Relaxed point defects in TiNbSbO6 (Cc)

Each is one defect in a periodic cell, named by the atoms that it adds and removes. Nearby atoms may have rearranged, and its site needn't be the most stable one. Unless it was free, the lattice is the bulk crystal's, which may come from another functional.

One O vacancy (Nb8O47Sb8Ti8, charge +2), loosely relaxed in r2SCAN:
71
Lattice="-8.0962 -2.433 -5.5504 -8.4651 -2.433 5.4961 -8.2807 7.2989 -0.0272" pbc="T T T"
O -11.769 0.235 -4.753
Nb -13.48 1.147 -4.57
Sb -16.446 3.363 -4.267
Ti -10.95 -1.321 -3.792
O -12.815 2.725 -3.622
O -17.583 1.965 -3.353
O -9.319 -0.376 -3.284
O -14.273 0.174 -3.198
O -14.248 5.1 -3.16
O -10.496 -2.618 -2.398
O -7.066 0.4 -2.373
O -15.33 2.787 -2.4
O -10.487 2.312 -2.292
O -11.847 -0.297 -2.061
O -11.861 4.616 -1.965
O -20.128 2.182 -1.903
Nb -13.658 -1.254 -1.834
Nb -5.282 1.254 -1.781
Nb -13.569 3.711 -1.807
Sb -8.311 3.81 -1.492
Sb -8.278 -0.927 -1.444
Sb -16.472 1.439 -1.445
Ti -11.158 1.087 -1.132
Ti -11.052 6.154 -1.003
O -12.891 -2.756 -0.885
O -4.623 -0.331 -0.85
Ti -19.294 3.834 -0.945
O -12.769 2.174 -0.829
O -17.648 2.835 -0.567
O -17.689 -2.032 -0.549
O -9.413 0.484 -0.518
O -9.441 5.162 -0.531
O -14.222 -0.183 -0.438
O -22.643 2.22 -0.402
O -6.073 2.205 -0.412
O -14.358 4.647 -0.41
O -18.895 0.167 0.349
O -15.439 -2.799 0.367
O -10.547 -2.187 0.374
O -7.182 -0.351 0.442
O -2.265 0.155 0.373
O -15.389 2.073 0.362
O -7.15 4.466 0.367
O -11.823 0.392 0.78
O -20.21 2.721 0.804
O -11.934 5.104 0.844
Nb -13.644 -3.681 0.982
Nb -5.411 -1.261 0.975
Nb -13.603 1.218 0.971
Sb -16.659 3.41 1.241
Sb -16.626 -1.442 1.285
Sb -8.377 0.986 1.352
Ti -11.14 -1.263 1.827
Ti -19.44 1.117 1.762
O -12.988 -2.065 1.854
O -4.713 0.302 1.899
O -12.979 2.81 1.929
O -17.752 1.999 2.181
Ti -11.309 3.85 2.191
O -9.478 -0.418 2.269
O -14.392 0.251 2.328
O -14.398 5.085 2.381
O -10.67 -2.617 3.122
O -10.691 2.248 3.08
O -15.581 2.794 3.147
O -7.291 0.365 3.189
O -12.016 -0.26 3.54
Nb -13.925 3.626 3.76
Sb -8.487 -1.015 4.131
Ti -11.234 1.308 4.52
O -13.094 2.117 4.632

One Ti vacancy (Nb8O48Sb8Ti7, charge -4), loosely relaxed in r2SCAN:
71
Lattice="-8.0962 -2.433 -5.5504 -8.4651 -2.433 5.4961 -8.2807 7.2989 -0.0272" pbc="T T T"
O -11.776 0.264 -4.691
Nb -13.482 1.178 -4.573
Sb -16.448 3.425 -4.207
Ti -10.971 -1.278 -3.691
O -12.822 2.759 -3.636
O -17.559 2.058 -3.401
O -9.292 -0.416 -3.315
O -14.25 0.267 -3.162
O -14.222 5.154 -3.128
O -10.465 -2.595 -2.371
O -7.096 0.402 -2.372
O -15.317 2.862 -2.45
O -10.478 2.275 -2.339
O -11.85 -0.302 -1.992
O -11.867 4.586 -1.964
Nb -13.588 -1.158 -1.791
Nb -5.277 1.313 -1.831
O -20.16 2.291 -1.822
Nb -13.632 3.649 -1.795
Sb -16.876 1.287 -1.742
Sb -8.139 -1.066 -1.472
Sb -8.25 3.923 -1.421
Ti -19.288 3.776 -0.964
O -4.706 -0.279 -0.919
Ti -11.028 1.306 -0.865
Ti -11.111 6.131 -0.902
O -12.878 -2.711 -0.832
O -12.869 2.117 -0.834
O -9.398 0.194 -0.605
O -17.707 2.75 -0.596
O -17.68 -2.077 -0.525
O -22.597 2.218 -0.455
O -9.423 5.281 -0.547
O -14.378 -0.249 -0.398
O -6.072 2.239 -0.409
O -14.393 4.593 -0.404
O -7.195 -0.428 0.304
O -15.458 -2.835 0.39
O -10.532 -2.261 0.42
O -2.351 0.202 0.418
O -10.227 2.249 0.4
O -7.164 4.506 0.391
O -18.869 0.153 0.455
O -15.386 2.058 0.455
O -12.033 5.298 0.64
O -11.949 0.216 0.772
O -20.195 2.72 0.848
Nb -13.643 -3.75 0.917
Nb -5.404 -1.221 0.962
Nb -13.662 1.208 0.97
Sb -8.587 1.076 1.101
Sb -16.622 -1.465 1.295
Sb -16.558 3.367 1.307
Ti -11.164 -1.324 1.816
O -13.024 -2.087 1.862
O -4.741 0.343 1.906
Ti -19.422 1.117 1.874
O -13.106 2.667 1.992
O -9.529 -0.325 2.215
O -17.752 2.028 2.21
O -14.516 0.197 2.321
O -14.452 5.07 2.331
O -10.74 -2.567 3.174
O -7.206 0.353 3.213
O -15.597 2.887 3.192
O -10.409 2.36 3.399
O -12.05 -0.183 3.546
Nb -13.617 3.72 3.626
Sb -8.418 -0.951 4.055
Ti -11.205 1.365 4.586
O -13.07 2.141 4.675

One Ti vacancy (Nb8O48Sb8Ti7, charge -3, atomic moments summing to 0.8 μB), loosely relaxed in r2SCAN:
71
Lattice="-8.0962 -2.433 -5.5504 -8.4651 -2.433 5.4961 -8.2807 7.2989 -0.0272" pbc="T T T"
O -11.756 0.272 -4.716
Nb -13.475 1.187 -4.596
Sb -16.457 3.426 -4.257
Ti -10.975 -1.249 -3.682
O -12.828 2.757 -3.63
O -17.516 2.039 -3.391
O -9.296 -0.42 -3.29
O -14.259 0.271 -3.194
O -14.253 5.111 -3.134
O -10.488 -2.593 -2.367
O -7.088 0.388 -2.37
O -15.344 2.815 -2.408
O -10.481 2.302 -2.317
O -11.865 -0.294 -2.003
O -11.869 4.596 -1.95
Nb -13.603 -1.159 -1.814
Nb -5.261 1.327 -1.84
O -20.146 2.271 -1.839
Nb -13.581 3.68 -1.775
Sb -16.767 1.465 -1.689
Sb -8.143 -1.064 -1.452
Sb -8.261 3.907 -1.435
Ti -19.335 3.793 -0.976
O -4.698 -0.259 -0.912
Ti -11.026 1.305 -0.866
Ti -11.109 6.174 -0.861
O -12.897 -2.709 -0.837
O -12.888 2.11 -0.845
O -9.403 0.205 -0.6
O -17.721 2.775 -0.574
O -17.705 -2.151 -0.49
O -14.454 -0.222 -0.466
O -22.597 2.203 -0.465
O -9.417 5.278 -0.531
O -6.067 2.267 -0.439
O -14.395 4.573 -0.39
O -7.196 -0.424 0.312
O -15.453 -2.848 0.388
O -10.538 -2.274 0.422
O -2.328 0.2 0.442
O -15.494 1.979 0.358
O -10.285 2.224 0.449
O -7.144 4.524 0.369
O -18.855 0.138 0.477
O -12.04 5.309 0.643
O -11.999 0.181 0.751
O -20.21 2.703 0.845
Nb -13.66 -3.761 0.93
Nb -13.672 1.172 0.934
Nb -5.417 -1.209 0.969
Sb -8.604 1.093 1.114
Sb -16.604 -1.484 1.321
Sb -16.561 3.359 1.312
Ti -11.157 -1.337 1.821
O -13.02 -2.115 1.869
O -4.748 0.359 1.9
Ti -19.431 1.123 1.871
O -13.18 2.656 1.947
O -9.54 -0.321 2.217
O -17.773 2.048 2.223
O -14.536 0.161 2.274
O -14.449 5.084 2.342
O -10.735 -2.56 3.188
O -7.222 0.358 3.197
O -15.594 2.856 3.166
O -12.044 -0.149 3.524
O -10.115 2.375 3.517
Nb -13.613 3.718 3.625
Sb -8.415 -0.966 4.044
Ti -11.135 1.373 4.608
O -13.006 2.149 4.649

One Nb vacancy (Nb7O48Sb8Ti8, charge -5), loosely relaxed in r2SCAN:
71
Lattice="-8.0962 -2.433 -5.5504 -8.4651 -2.433 5.4961 -8.2807 7.2989 -0.0272" pbc="T T T"
O -11.719 0.276 -4.684
Nb -13.456 1.055 -4.632
Sb -16.291 3.439 -4.129
O -12.812 2.755 -3.654
Ti -10.952 -1.41 -3.623
O -9.315 -0.4 -3.254
O -17.568 2.016 -3.297
O -14.255 0.18 -3.197
O -14.581 4.959 -3.095
O -10.477 -2.624 -2.355
O -15.345 2.677 -2.388
O -7.118 0.42 -2.302
O -10.471 2.287 -2.338
O -11.851 -0.26 -1.966
Nb -5.233 1.175 -1.962
O -20.125 2.192 -1.999
Nb -13.62 3.877 -2.015
O -11.84 4.669 -2.011
Nb -13.581 -1.2 -1.782
Sb -8.298 -0.969 -1.454
Sb -16.576 1.418 -1.457
Sb -8.242 3.895 -1.457
O -12.867 -2.735 -0.972
Ti -11.138 1.366 -1.001
Ti -11.007 6.178 -0.958
O -4.651 -0.337 -0.856
O -12.921 2.104 -0.886
Ti -19.494 3.674 -0.825
O -17.696 -2.017 -0.558
O -17.609 2.885 -0.596
O -9.386 5.267 -0.58
O -9.417 0.416 -0.519
O -22.813 2.107 -0.454
O -6.01 2.266 -0.461
O -14.355 -0.223 -0.41
O -14.327 4.595 -0.37
O -15.538 -2.81 0.418
O -10.54 -2.234 0.381
O -7.179 -0.382 0.435
O -18.817 0.139 0.376
O -2.309 0.187 0.405
O -15.463 2.029 0.364
O -10.589 2.641 0.41
O -7.168 4.474 0.437
O -19.944 2.613 0.668
O -11.939 0.291 0.822
O -11.919 5.147 0.805
Nb -5.399 -1.298 0.944
Nb -13.62 1.234 0.918
Sb -16.626 -1.458 1.291
Sb -8.415 0.943 1.326
Sb -16.648 3.389 1.252
Ti -19.485 1.192 1.691
Ti -11.17 -1.328 1.795
Ti -11.139 3.601 1.817
O -12.943 -1.957 1.942
O -4.729 0.306 1.88
O -13.007 2.786 1.881
O -9.53 -0.383 2.225
O -17.722 1.991 2.194
O -14.441 0.256 2.307
O -14.436 5.128 2.374
O -10.656 -2.629 3.14
O -15.512 2.783 3.112
O -7.264 0.37 3.207
O -10.69 2.275 3.151
O -12.015 -0.221 3.65
Nb -13.797 3.756 3.801
Sb -8.314 -0.997 4.289
Ti -11.237 1.299 4.569
O -13.071 2.161 4.68

One Nb vacancy (Nb7O48Sb8Ti8, charge -4, atomic moments summing to 0.8 μB), loosely relaxed in r2SCAN:
71
Lattice="-8.0962 -2.433 -5.5504 -8.4651 -2.433 5.4961 -8.2807 7.2989 -0.0272" pbc="T T T"
O -11.74 0.271 -4.72
Nb -13.461 1.076 -4.597
Sb -16.267 3.472 -4.062
Ti -10.937 -1.421 -3.611
O -12.755 2.685 -3.615
O -17.569 1.997 -3.272
O -14.519 4.783 -3.304
O -9.338 -0.376 -3.22
O -14.288 0.148 -3.214
O -10.485 -2.62 -2.338
O -7.105 0.388 -2.309
O -10.434 2.298 -2.309
O -15.354 2.662 -2.35
O -11.842 -0.236 -1.966
O -20.184 2.216 -2.027
Nb -13.599 3.864 -2.023
O -11.842 4.692 -2.023
Nb -5.255 1.196 -1.932
Nb -13.531 -1.189 -1.771
Sb -8.302 -0.963 -1.413
Sb -16.586 1.401 -1.434
Sb -8.245 3.892 -1.436
Ti -11.115 1.386 -0.973
Ti -10.981 6.181 -0.95
O -12.864 -2.714 -0.929
O -4.613 -0.299 -0.851
O -12.915 2.123 -0.872
O -23.092 2.323 -0.784
Ti -19.496 3.667 -0.785
O -17.632 2.866 -0.58
O -9.388 5.254 -0.575
O -17.695 -2.028 -0.546
O -9.424 0.408 -0.464
O -6.017 2.293 -0.484
O -14.358 4.708 -0.49
O -14.358 -0.214 -0.423
O -15.582 -2.86 0.439
O -10.542 -2.257 0.416
O -7.172 -0.338 0.42
O -18.796 0.113 0.396
O -2.284 0.18 0.424
O -15.457 2.039 0.363
O -10.594 2.644 0.432
O -7.128 4.551 0.438
O -19.993 2.566 0.644
O -11.926 0.292 0.838
O -11.924 5.134 0.791
Nb -5.371 -1.271 0.913
Nb -13.624 1.231 0.91
Sb -16.653 -1.474 1.305
Sb -16.652 3.382 1.261
Sb -8.398 0.934 1.367
Ti -19.459 1.174 1.697
Ti -11.192 -1.333 1.822
Ti -11.131 3.615 1.84
O -4.727 0.305 1.902
O -13.037 2.784 1.919
O -12.893 -1.996 1.98
O -17.728 1.984 2.201
O -14.468 5.057 2.229
O -9.439 -0.452 2.315
O -14.436 0.209 2.271
O -15.506 2.726 3.076
O -10.562 -2.594 3.188
O -7.22 0.314 3.209
O -10.718 2.279 3.172
O -12.015 -0.197 3.634
Nb -13.824 3.758 3.731
Sb -8.289 -0.959 4.279
Ti -11.266 1.294 4.58
O -13.099 2.238 4.709

One Sb vacancy (Nb8O48Sb7Ti8, charge -3), loosely relaxed in r2SCAN:
71
Lattice="-8.0962 -2.433 -5.5504 -8.4651 -2.433 5.4961 -8.2807 7.2989 -0.0272" pbc="T T T"
O -11.784 0.24 -4.727
Nb -13.457 1.138 -4.585
Sb -16.425 3.42 -4.195
Ti -10.889 -1.287 -3.654
O -12.822 2.745 -3.651
O -9.364 -0.379 -3.421
O -17.571 2.027 -3.308
O -14.249 0.246 -3.157
O -14.243 5.06 -3.177
O -6.987 0.47 -2.481
O -10.498 -2.669 -2.375
O -10.465 2.242 -2.421
O -15.369 2.816 -2.374
O -11.833 -0.287 -1.967
O -20.127 2.168 -1.937
O -11.849 4.596 -1.919
Nb -13.594 -1.203 -1.827
Nb -5.41 1.202 -1.803
Nb -13.543 3.702 -1.783
Sb -16.543 1.437 -1.482
Sb -8.258 3.907 -1.44
Ti -10.987 1.221 -0.996
Ti -19.323 3.757 -0.967
O -12.914 -2.768 -0.87
O -12.924 2.088 -0.905
Ti -11.061 6.196 -0.897
O -4.636 -0.335 -0.843
O -17.683 -2.01 -0.63
O -9.456 0.46 -0.475
O -17.676 2.81 -0.549
O -9.391 5.275 -0.52
O -14.308 -0.24 -0.392
O -22.628 2.192 -0.432
O -6.113 2.21 -0.385
O -14.319 4.587 -0.363
O -18.913 0.178 0.316
O -10.646 2.689 0.332
O -15.465 -2.846 0.39
O -10.622 -2.279 0.423
O -2.296 0.177 0.419
O -15.455 2.038 0.378
O -7.175 4.492 0.413
O -7.101 -0.331 0.543
O -11.918 0.274 0.816
O -20.236 2.691 0.805
O -11.917 5.168 0.825
Nb -13.623 1.181 0.933
Nb -13.663 -3.702 0.971
Nb -5.477 -1.198 0.966
Sb -8.449 0.96 1.153
Sb -16.627 3.409 1.279
Sb -16.6 -1.485 1.391
Ti -19.422 1.075 1.749
Ti -11.179 3.627 1.724
Ti -11.145 -1.303 1.843
O -12.997 -2.108 1.874
O -4.717 0.319 1.939
O -13.019 2.805 1.855
O -9.463 -0.43 2.218
O -17.768 2.035 2.198
O -14.365 0.332 2.384
O -14.432 5.093 2.371
O -10.718 2.255 3.098
O -15.56 2.841 3.141
O -10.692 -2.612 3.17
O -7.24 0.395 3.25
O -12.036 -0.273 3.538
Nb -13.732 3.706 3.711
Sb -8.438 -0.952 4.089
Ti -11.251 1.245 4.463
O -13.125 2.09 4.619

One interstitial O atom (Nb8O49Sb8Ti8, charge -2), loosely relaxed in r2SCAN:
73
Lattice="-8.0962 -2.433 -5.5504 -8.4651 -2.433 5.4961 -8.2807 7.2989 -0.0272" pbc="T T T"
O -11.72 0.23 -4.704
Nb -13.43 1.123 -4.609
Sb -16.422 3.359 -4.256
Ti -10.948 -1.349 -3.723
O -12.797 2.689 -3.601
O -17.523 1.984 -3.315
O -9.294 -0.526 -3.223
O -14.261 0.178 -3.238
O -14.257 4.993 -3.191
O -10.561 -2.7 -2.411
O -15.319 2.759 -2.378
O -7.131 0.235 -2.253
O -10.516 2.225 -2.339
O -20.131 2.096 -2.025
O -11.858 -0.287 -1.944
Nb -5.272 1.209 -1.852
O -11.845 4.577 -1.945
Nb -13.575 -1.178 -1.807
Nb -13.538 3.64 -1.78
Sb -8.168 3.988 -1.56
Sb -16.499 1.406 -1.463
Sb -8.336 -1.086 -1.367
Ti -19.432 3.56 -1.091
Ti -11.021 6.142 -0.981
O -12.917 -2.774 -0.88
O -4.628 -0.364 -0.878
Ti -11.085 1.291 -0.921
O -12.944 2.073 -0.782
O -17.683 -2.091 -0.566
O -17.689 2.787 -0.619
O -14.375 -0.137 -0.519
O -9.449 0.329 -0.482
O -22.519 2.12 -0.485
O -9.444 5.192 -0.457
O -6.025 2.181 -0.446
O -14.35 4.617 -0.428
O -7.102 4.493 0.34
O -15.408 -2.859 0.433
O -10.559 -2.34 0.37
O -7.192 -0.43 0.44
O -18.756 0.146 0.382
O -2.299 0.174 0.395
O -15.494 2.045 0.428
O -10.571 2.567 0.401
O -20.168 2.598 0.737
O -11.911 5.145 0.799
Nb -13.67 -3.856 0.895
O -12.013 0.205 0.86
Nb -5.357 -1.264 0.956
Nb -13.79 1.129 1.1
Sb -16.785 3.504 1.186
Sb -8.365 0.939 1.343
Sb -16.525 -1.526 1.438
Ti -11.183 -1.371 1.717
Ti -19.414 1.075 1.744
O -12.904 2.829 1.777
Ti -11.13 3.568 1.791
O -12.861 -2.341 1.914
O -14.515 -0.511 1.912
O -4.74 0.324 1.891
O -17.792 2.063 2.145
O -9.48 -0.468 2.236
O -14.338 5.062 2.328
O -14.501 1.592 2.942
O -10.624 2.231 3.141
O -10.596 -2.625 3.169
O -7.277 0.367 3.173
O -15.957 3.36 3.298
O -12.092 -0.243 3.549
Nb -13.893 3.456 3.549
Sb -8.476 -1.015 4.07
Ti -11.182 1.304 4.561
O -12.944 2.179 4.764

One interstitial O atom (Nb8O49Sb8Ti8, charge -1, atomic moments summing to 0.8 μB), loosely relaxed in r2SCAN:
73
Lattice="-8.0962 -2.433 -5.5504 -8.4651 -2.433 5.4961 -8.2807 7.2989 -0.0272" pbc="T T T"
O -11.731 0.221 -4.718
Nb -13.438 1.131 -4.599
Sb -16.419 3.374 -4.275
Ti -10.978 -1.352 -3.743
O -12.782 2.679 -3.592
O -17.519 1.994 -3.326
O -9.309 -0.484 -3.227
O -14.256 0.177 -3.235
O -14.252 4.997 -3.203
O -10.541 -2.673 -2.425
O -15.318 2.771 -2.394
O -7.157 0.207 -2.264
O -10.5 2.225 -2.308
O -20.136 2.114 -2.043
O -11.847 4.578 -1.958
O -11.865 -0.284 -1.945
Nb -5.287 1.215 -1.859
Nb -13.575 -1.181 -1.794
Nb -13.543 3.644 -1.787
Sb -8.149 3.979 -1.558
Sb -16.513 1.418 -1.494
Sb -8.353 -1.095 -1.33
Ti -19.414 3.581 -1.109
Ti -11.021 6.144 -0.991
O -12.908 -2.785 -0.882
O -4.648 -0.34 -0.888
Ti -11.104 1.281 -0.902
O -12.953 2.079 -0.778
O -17.687 2.798 -0.626
O -17.592 -2.053 -0.484
O -14.386 -0.143 -0.511
O -9.47 0.318 -0.458
O -22.506 2.107 -0.49
O -6.036 2.179 -0.457
O -9.443 5.192 -0.47
O -14.36 4.629 -0.437
O -7.092 4.498 0.329
O -15.377 -2.895 0.394
O -10.581 -2.324 0.362
O -7.209 -0.44 0.428
O -18.666 0.087 0.447
O -2.309 0.176 0.383
O -15.484 2.073 0.435
O -10.571 2.543 0.426
O -20.14 2.575 0.734
O -11.92 5.142 0.785
Nb -13.597 -3.884 0.902
Nb -5.36 -1.271 0.948
O -12.061 0.206 0.865
Nb -13.816 1.148 1.091
Sb -16.788 3.508 1.198
Sb -8.371 0.946 1.334
Sb -16.478 -1.644 1.412
Ti -11.189 -1.358 1.721
Ti -19.382 1.038 1.78
O -12.904 2.828 1.767
Ti -11.13 3.572 1.795
O -12.897 -2.307 1.905
O -14.697 -0.494 1.9
O -4.742 0.32 1.885
O -17.782 2.054 2.149
O -9.509 -0.426 2.266
O -14.356 5.056 2.324
O -14.461 1.565 2.97
O -10.614 -2.618 3.154
O -7.261 0.354 3.155
O -10.624 2.253 3.177
O -15.943 3.346 3.278
O -12.108 -0.238 3.546
Nb -13.886 3.464 3.548
Sb -8.45 -1.012 4.057
Ti -11.189 1.32 4.586
O -12.889 2.198 4.783

One interstitial Ti atom (Nb8O48Sb8Ti9, charge +4), loosely relaxed in r2SCAN:
73
Lattice="-8.0962 -2.433 -5.5504 -8.4651 -2.433 5.4961 -8.2807 7.2989 -0.0272" pbc="T T T"
O -11.741 0.271 -4.717
Nb -13.551 1.228 -4.541
Sb -16.421 3.469 -4.265
Ti -10.925 -1.314 -3.776
O -12.767 2.717 -3.575
O -9.283 -0.382 -3.289
O -17.571 2.061 -3.348
O -14.263 0.192 -3.188
O -14.279 5.032 -3.239
O -10.463 -2.626 -2.442
O -7.019 0.352 -2.354
O -15.351 2.81 -2.415
O -10.463 2.419 -2.185
O -20.099 2.151 -2.108
O -11.841 -0.233 -1.969
O -11.881 4.671 -2.003
Nb -13.521 -1.205 -1.858
Nb -5.305 1.264 -1.808
Nb -13.606 3.675 -1.814
Sb -16.571 1.408 -1.563
Sb -8.305 -1.005 -1.505
Sb -8.279 3.89 -1.504
Ti -19.344 3.674 -1.116
Ti -11.058 1.269 -0.958
Ti -11.023 6.185 -1
O -12.858 -2.764 -0.904
O -4.568 -0.26 -0.865
O -12.887 2.149 -0.816
O -9.354 0.433 -0.579
O -17.688 2.783 -0.599
O -17.648 -2.011 -0.488
Ti -19.295 -1.067 -0.525
O -14.394 -0.243 -0.477
O -22.647 2.246 -0.529
O -14.336 4.687 -0.452
O -9.405 5.237 -0.523
O -6.013 2.23 -0.403
O -10.437 -2.368 0.303
O -15.478 2.104 0.35
O -15.416 -2.819 0.354
O -7.17 -0.411 0.392
O -2.255 0.193 0.361
O -7.137 4.524 0.401
O -18.707 0.188 0.595
O -12.013 0.149 0.739
O -10.595 2.353 0.736
O -20.216 2.643 0.734
O -11.904 5.134 0.698
Nb -13.875 1.147 0.824
Nb -13.644 -3.761 0.924
Nb -5.449 -1.212 0.933
Sb -8.231 1.055 1.224
Sb -16.742 3.482 1.173
Sb -16.565 -1.427 1.334
Ti -11.144 -1.567 1.691
Ti -11.206 3.868 1.79
O -12.959 -2.165 1.867
O -4.692 0.324 1.885
Ti -19.454 1.246 1.924
O -12.829 2.492 1.984
O -9.715 -0.121 2.099
Ti -11.201 1.143 2.204
O -17.773 2.126 2.238
O -14.464 0.165 2.284
O -14.312 5.001 2.268
O -10.569 -2.621 3.088
O -7.251 0.353 3.104
O -15.474 2.78 3.113
O -12.018 -0.077 3.437
O -10.585 2.356 3.413
Nb -13.805 3.599 3.704
Sb -8.363 -0.937 4.18
O -13.017 2.184 4.77

One interstitial Ti atom (Nb8O48Sb8Ti9, charge +3, atomic moments summing to 0.9 μB), loosely relaxed in r2SCAN:
73
Lattice="-8.0962 -2.433 -5.5504 -8.4651 -2.433 5.4961 -8.2807 7.2989 -0.0272" pbc="T T T"
O -11.738 0.275 -4.714
Nb -13.541 1.215 -4.547
Sb -16.425 3.451 -4.254
Ti -10.927 -1.308 -3.771
O -12.768 2.722 -3.587
O -9.281 -0.385 -3.288
O -17.56 2.046 -3.338
O -14.261 0.201 -3.186
O -14.275 5.029 -3.24
O -10.463 -2.621 -2.432
O -7.015 0.347 -2.357
O -15.346 2.811 -2.41
O -10.458 2.409 -2.208
O -20.1 2.16 -2.08
O -11.839 -0.23 -1.981
O -11.879 4.659 -1.997
Nb -13.532 -1.204 -1.858
Nb -5.289 1.279 -1.809
Nb -13.601 3.671 -1.811
Sb -8.285 -1.008 -1.497
Sb -16.553 1.423 -1.538
Sb -8.279 3.883 -1.495
Ti -19.34 3.696 -1.093
Ti -11.05 1.27 -0.971
Ti -11.027 6.18 -0.991
O -12.863 -2.762 -0.899
O -4.57 -0.274 -0.865
O -12.888 2.139 -0.83
Ti -19.297 -1.065 -0.562
O -9.346 0.426 -0.585
O -17.686 2.792 -0.59
O -17.646 -2.017 -0.487
O -14.402 -0.251 -0.484
O -22.642 2.249 -0.524
O -14.341 4.681 -0.453
O -9.4 5.235 -0.519
O -6.014 2.223 -0.393
O -10.443 -2.346 0.32
O -15.425 -2.821 0.352
O -7.165 -0.416 0.388
O -2.259 0.192 0.371
O -15.491 2.095 0.357
O -7.135 4.522 0.4
O -18.719 0.194 0.578
O -12.022 0.121 0.702
O -10.594 2.368 0.684
O -20.215 2.655 0.742
O -11.913 5.129 0.717
Nb -13.859 1.136 0.828
Nb -13.645 -3.748 0.932
Nb -5.427 -1.22 0.93
Sb -8.242 1.043 1.216
Sb -16.722 3.479 1.185
Sb -16.564 -1.43 1.341
Ti -11.137 -1.52 1.719
Ti -11.205 3.837 1.823
O -12.964 -2.163 1.871
O -4.696 0.327 1.884
Ti -19.452 1.242 1.91
O -12.851 2.548 1.954
O -9.684 -0.126 2.116
Ti -11.236 1.158 2.142
O -17.773 2.124 2.24
O -14.469 0.163 2.292
O -14.322 5.012 2.27
O -10.584 -2.627 3.103
O -7.246 0.352 3.108
O -15.491 2.789 3.123
O -12.02 -0.101 3.445
O -10.585 2.345 3.412
Nb -13.811 3.617 3.697
Sb -8.377 -0.937 4.161
O -13.024 2.179 4.746

One interstitial Nb atom (Nb9O48Sb8Ti8, charge +5), loosely relaxed in r2SCAN:
73
Lattice="-8.0962 -2.433 -5.5504 -8.4651 -2.433 5.4961 -8.2807 7.2989 -0.0272" pbc="T T T"
O -11.73 0.291 -4.808
Nb -13.415 1.366 -4.66
Sb -16.436 3.394 -4.239
Ti -10.952 -1.338 -3.804
O -12.783 2.771 -3.613
O -9.329 -0.388 -3.295
O -14.239 0.145 -3.291
O -17.607 2.019 -3.302
O -14.321 5.07 -3.148
O -10.369 2.326 -2.567
O -10.52 -2.589 -2.404
O -15.338 2.781 -2.393
O -7.15 0.425 -2.336
O -11.872 -0.187 -2.074
O -20.105 2.106 -2.024
O -11.875 4.58 -1.953
Nb -13.495 -1.2 -1.756
Nb -5.293 1.217 -1.759
Nb -13.625 3.731 -1.762
Sb -8.311 3.887 -1.565
Sb -16.551 1.45 -1.484
Sb -8.431 -0.891 -1.427
Ti -11.153 1.408 -1.316
Ti -19.339 3.727 -1.039
O -12.909 -2.778 -0.876
O -4.648 -0.358 -0.858
O -12.904 2.114 -0.877
Ti -11.055 6.063 -0.926
O -17.67 -2.051 -0.614
O -17.675 2.847 -0.582
O -9.614 0.506 -0.534
O -9.409 5.191 -0.506
O -14.26 -0.198 -0.388
O -22.645 2.134 -0.42
O -14.385 4.622 -0.335
O -6.181 2.07 -0.247
O -18.913 0.228 0.221
O -15.434 -2.8 0.349
O -10.565 -2.355 0.389
O -7.135 -0.309 0.421
O -2.291 0.154 0.357
O -15.491 2.081 0.389
O -10.641 2.669 0.365
O -7.157 4.423 0.436
O -20.262 2.7 0.741
O -11.932 5.179 0.779
Nb -13.765 -3.766 0.947
O -11.934 0.202 0.94
Nb -5.468 -1.213 0.971
Nb -13.844 1.249 0.962
Sb -16.722 3.529 1.196
Sb -16.597 -1.441 1.338
Sb -7.472 1.459 1.259
Nb -10.353 1.067 1.458
Ti -19.41 1.253 1.644
Ti -11.272 3.855 1.846
O -13.074 -2.183 1.94
Ti -11.224 -1.67 1.911
O -4.719 0.33 1.886
O -12.994 2.766 1.859
O -17.771 2.092 2.142
O -9.561 -0.518 2.235
O -14.429 0.242 2.395
O -14.421 5.134 2.401
O -10.652 2.113 3.003
O -10.567 -2.811 3.132
O -7.2 0.473 3.129
O -15.549 2.836 3.106
O -12.041 -0.374 3.584
Nb -13.847 3.665 3.66
Sb -8.371 -0.959 4.027
O -13.16 2.024 4.598
Ti -11.23 1.18 4.707

One interstitial Nb atom (Nb9O48Sb8Ti8, charge +4, atomic moments summing to 0.9 μB), loosely relaxed in r2SCAN:
73
Lattice="-8.0962 -2.433 -5.5504 -8.4651 -2.433 5.4961 -8.2807 7.2989 -0.0272" pbc="T T T"
O -11.727 0.297 -4.8
Nb -13.407 1.355 -4.661
Sb -16.44 3.385 -4.236
Ti -10.958 -1.33 -3.789
O -12.792 2.769 -3.614
O -9.322 -0.402 -3.295
O -14.251 0.145 -3.292
O -17.586 1.998 -3.296
O -14.323 5.065 -3.145
O -10.364 2.333 -2.561
O -10.529 -2.593 -2.404
O -15.336 2.775 -2.389
O -7.14 0.413 -2.339
O -11.881 -0.191 -2.056
O -20.126 2.129 -2.015
O -11.876 4.575 -1.953
Nb -13.491 -1.199 -1.756
Nb -5.292 1.216 -1.766
Nb -13.62 3.722 -1.76
Sb -8.311 3.892 -1.559
Sb -16.549 1.441 -1.488
Sb -8.399 -0.91 -1.429
Ti -11.131 1.425 -1.267
Ti -19.344 3.715 -1.037
O -12.911 -2.777 -0.869
O -4.643 -0.36 -0.857
O -12.925 2.103 -0.871
Ti -11.061 6.071 -0.914
O -17.67 -2.042 -0.605
O -9.581 0.48 -0.556
O -17.671 2.842 -0.583
O -9.396 5.215 -0.511
O -14.285 -0.206 -0.39
O -22.646 2.136 -0.413
O -14.392 4.615 -0.34
O -6.177 2.067 -0.247
O -18.913 0.233 0.226
O -10.632 2.747 0.28
O -15.43 -2.804 0.352
O -10.57 -2.349 0.382
O -7.113 -0.318 0.413
O -2.3 0.163 0.364
O -15.488 2.077 0.396
O -7.149 4.432 0.433
O -20.261 2.702 0.754
O -11.933 5.177 0.792
O -11.952 0.201 0.945
Nb -13.759 -3.762 0.956
Nb -5.431 -1.24 0.974
Nb -13.842 1.228 0.96
Sb -16.708 3.523 1.196
Sb -16.599 -1.455 1.328
Sb -7.48 1.442 1.256
Nb -10.339 1.112 1.38
Ti -19.408 1.24 1.671
Ti -11.251 3.778 1.847
O -13.071 -2.177 1.948
Ti -11.207 -1.638 1.901
O -4.732 0.336 1.891
O -13 2.749 1.861
O -17.764 2.098 2.144
O -9.582 -0.509 2.244
O -14.442 0.236 2.404
O -14.441 5.125 2.392
O -10.661 2.129 3.009
O -10.596 -2.804 3.138
O -7.205 0.466 3.12
O -15.551 2.842 3.112
O -12.052 -0.358 3.593
Nb -13.842 3.685 3.667
Sb -8.409 -0.949 3.991
O -13.164 2.029 4.596
Ti -11.226 1.211 4.683
